Relaxed structures from a DFT study of the gas-phase ligand exchange ZnCl2 + Al(C2H5)3 → Zn(C2H5)Cl + Al(C2H5)2Cl

They can include metastable forms and fragments. Learned potentials proposed many of the starting structures.

The products' complex (1 Al, 6 C, 2 Cl, 15 H and 1 Zn atoms, singlet), relaxed in ωB97X-D3(BJ):
25
pbc="F F F"
Zn 1.313 0.851 -0.112
Cl 1.471 -1.345 0.635
Cl -0.764 1.066 0.973
Al -0.822 -1.197 0.666
C -1.518 -2.077 2.254
H -2.609 -1.903 2.301
H -1.405 -3.17 2.127
C -0.856 -1.626 3.566
H -1.271 -2.142 4.447
H -0.985 -0.543 3.73
H 0.23 -1.819 3.556
C 2.362 2.162 -1.112
H 2.883 1.638 -1.931
H 3.155 2.554 -0.451
C 1.509 3.313 -1.665
H 0.995 3.864 -0.86
H 2.116 4.045 -2.225
H 0.727 2.949 -2.352
C -1.342 -1.423 -1.206
H -2.42 -1.2 -1.303
H -1.236 -2.488 -1.481
C -0.545 -0.553 -2.189
H -0.858 -0.689 -3.238
H -0.664 0.524 -1.972
H 0.535 -0.789 -2.16

An intermediate (1 Al, 6 C, 2 Cl, 15 H and 1 Zn atoms, singlet), relaxed in ωB97X-D3(BJ):
25
pbc="F F F"
Zn 1.265 -1.301 -1.126
Cl -0.263 -2.572 0.084
Cl 2.521 -1.959 -2.712
Al -0.646 -0.338 0.427
C 1.364 0.474 -0.051
H 1.008 0.869 0.923
H 2.378 0.147 0.256
C 1.47 1.64 -1.049
H 1.983 1.333 -1.974
H 2.035 2.487 -0.627
H 0.476 2.013 -1.337
C -1.756 0.227 -1.083
H -1.855 1.327 -1.098
H -2.781 -0.154 -0.919
C -1.234 -0.274 -2.438
H -1.209 -1.376 -2.485
H -1.85 0.058 -3.29
H -0.213 0.093 -2.656
C -0.975 -0.077 2.331
H -1.114 1.002 2.534
H -1.949 -0.542 2.572
C 0.115 -0.652 3.249
H -0.104 -0.493 4.318
H 0.236 -1.737 3.098
H 1.1 -0.193 3.055

The reactants' complex (1 Al, 6 C, 2 Cl, 15 H and 1 Zn atoms, singlet), relaxed in ωB97X-D3(BJ):
25
pbc="F F F"
Zn 0.969 1.53 1.825
Cl 2.37 2.301 3.216
Cl -0.913 1.783 0.73
Al -0.539 -0.387 -0.307
C -0.414 -1.475 1.353
H 0.062 -2.433 1.071
H -1.432 -1.743 1.686
C 0.353 -0.885 2.541
H 0.473 -1.564 3.403
H 1.401 -0.62 2.284
H -0.171 -0.007 2.978
C -2.104 -0.583 -1.472
H -2.109 -1.606 -1.896
H -3.019 -0.528 -0.854
C -2.174 0.449 -2.609
H -2.185 1.481 -2.219
H -1.3 0.374 -3.278
H -3.073 0.334 -3.239
C 1.224 0.02 -1.135
H 1.68 -0.953 -1.4
H 1.061 0.537 -2.097
C 2.236 0.822 -0.312
H 2.467 0.345 0.666
H 1.907 1.872 -0.161
H 3.232 0.933 -0.775
